Relaxed crystal structures

NbBr4 (C2/m), relaxed in r2SCAN+rVV10:
{"group": "C2/m", "cell": {"a": 12.98, "b": 7.158, "c": 8.668, "beta": 134.55}, "sites": [["Nb", "4g", 0, 0.2161, 0], ["Br", "4i", 0.2196, 0, 0.2598], ["Br", "4i", 0.1909, 0.5, 0.2249], ["Br", "8j", 0.9671, 0.2449, 0.247]]}

S2Br2 (Aea2), relaxed in r2SCAN+rVV10:
{"group": "Aea2", "cell": {"a": 7.656, "b": 9.288, "c": 7.74}, "sites": [["S", "8b", 0.1026, 0.0619, 0], ["Br", "8b", 0.0584, 0.2373, 0.1976]]}

NbBr5 (C2/m), relaxed in r2SCAN+rVV10:
{"group": "C2/m", "cell": {"a": 6.461, "b": 18.699, "c": 6.085, "beta": 91.52}, "sites": [["Nb", "4g", 0, 0.1112, 0], ["Br", "4i", 0.8428, 0, 0.2288], ["Br", "8j", 0.8318, 0.193, 0.2476], ["Br", "8j", 0.3118, 0.0985, 0.2436]]}

SBr4 (P213), relaxed in r2SCAN+rVV10:
{"group": "P2_13", "cell": {"a": 8.675}, "sites": [["S", "4a", 0.8156, 0.8156, 0.8156], ["Br", "4a", 0.1278, 0.1278, 0.1278], ["Br", "12b", 0.0493, 0.8697, 0.7192]]}

SBr2 (I41md), relaxed in r2SCAN+rVV10:
{"group": "I4_1md", "cell": {"a": 9.772, "c": 3.966}, "sites": [["S", "4a", 0, 0, 0], ["Br", "8b", 0, 0.1828, 0.6705]]}

BeNbBr6 (P1), relaxed in r2SCAN+rVV10:
{"group": "P1", "cell": {"a": 7.23, "b": 9.687, "c": 6.23, "alpha": 91.92, "beta": 91.37, "gamma": 99.39}, "sites": [["Nb", "1a", 0.5712, 0.3585, 0], ["Nb", "1a", 0.4236, 0.6537, -0.0415], ["Be", "1a", 0.0149, 0.1197, 0.829], ["Be", "1a", 0.9785, 0.8979, 0.3063], ["Br", "1a", 0.0101, 0.1054, 0.1792], ["Br", "1a", 0.9875, 0.9134, 0.6679], ["Br", "1a", 0.6406, 0.5512, 0.7116], ["Br", "1a", 0.3502, 0.4595, 0.245], ["Br", "1a", 0.8541, 0.4535, 0.2046], ["Br", "1a", 0.141, 0.5632, 0.7524], ["Br", "1a", 0.2929, 0.2372, 0.7234], ["Br", "1a", 0.691, 0.7729, 0.2503], ["Br", "1a", 0.7911, 0.2292, 0.718], ["Br", "1a", 0.2046, 0.7813, 0.2464], ["Br", "1a", 0.5142, 0.14, 0.1994], ["Br", "1a", 0.4848, 0.8756, 0.771]]}

Re3S2Br5 (R3), relaxed in r2SCAN+rVV10:
{"group": "R3", "cell": {"a": 9.688, "c": 21.562}, "sites": [["Re", "9b", 0.1504, 0.992, 0.05], ["Re", "9b", 0.8499, 0.0076, 0.9519], ["S", "3a", 0, 0, 0.8647], ["S", "9b", 0.7218, 0.0149, 0.0462], ["Br", "3a", 0, 0, 0.1471], ["Br", "9b", 0.3005, 0.9848, 0.952], ["Br", "9b", 0.355, 0.9805, 0.1163], ["Br", "9b", 0.6447, 0.0193, 0.8849]]}

Re3S2Br5 (R3), relaxed in r2SCAN:
{"group": "R3", "cell": {"a": 10.015, "c": 21.995}, "sites": [["Re", "9b", 0.145, 0.9929, 0.049], ["Re", "9b", 0.8518, 0.0069, 0.9526], ["S", "3a", 0, 0, 0.1319], ["S", "9b", 0.7307, 0.0132, 0.044], ["Br", "3a", 0, 0, 0.8548], ["Br", "9b", 0.2912, 0.9863, 0.9495], ["Br", "9b", 0.3427, 0.9814, 0.1145], ["Br", "9b", 0.651, 0.016, 0.8883]]}

NbBr4 (C2/m), relaxed in r2SCAN:
{"group": "C2/m", "cell": {"a": 13.43, "b": 7.205, "c": 8.885, "beta": 133.93}, "sites": [["Nb", "4g", 0, 0.2161, 0], ["Br", "4i", 0.2105, 0, 0.2469], ["Br", "4i", 0.1826, 0.5, 0.2136], ["Br", "8j", 0.9711, 0.2447, 0.2449]]}

Tc3S2Br5 (R3), relaxed in r2SCAN+rVV10:
{"group": "R3", "cell": {"a": 9.642, "c": 21.451}, "sites": [["Tc", "9b", 0.1459, 0.9869, 0.05], ["Tc", "9b", 0.8502, 0.0131, 0.952], ["S", "3a", 0, 0, 0.1345], ["S", "9b", 0.7287, 0.0245, 0.0449], ["Br", "3a", 0, 0, 0.8528], ["Br", "9b", 0.2921, 0.9734, 0.9496], ["Br", "9b", 0.3464, 0.968, 0.1173], ["Br", "9b", 0.6466, 0.0299, 0.8862]]}
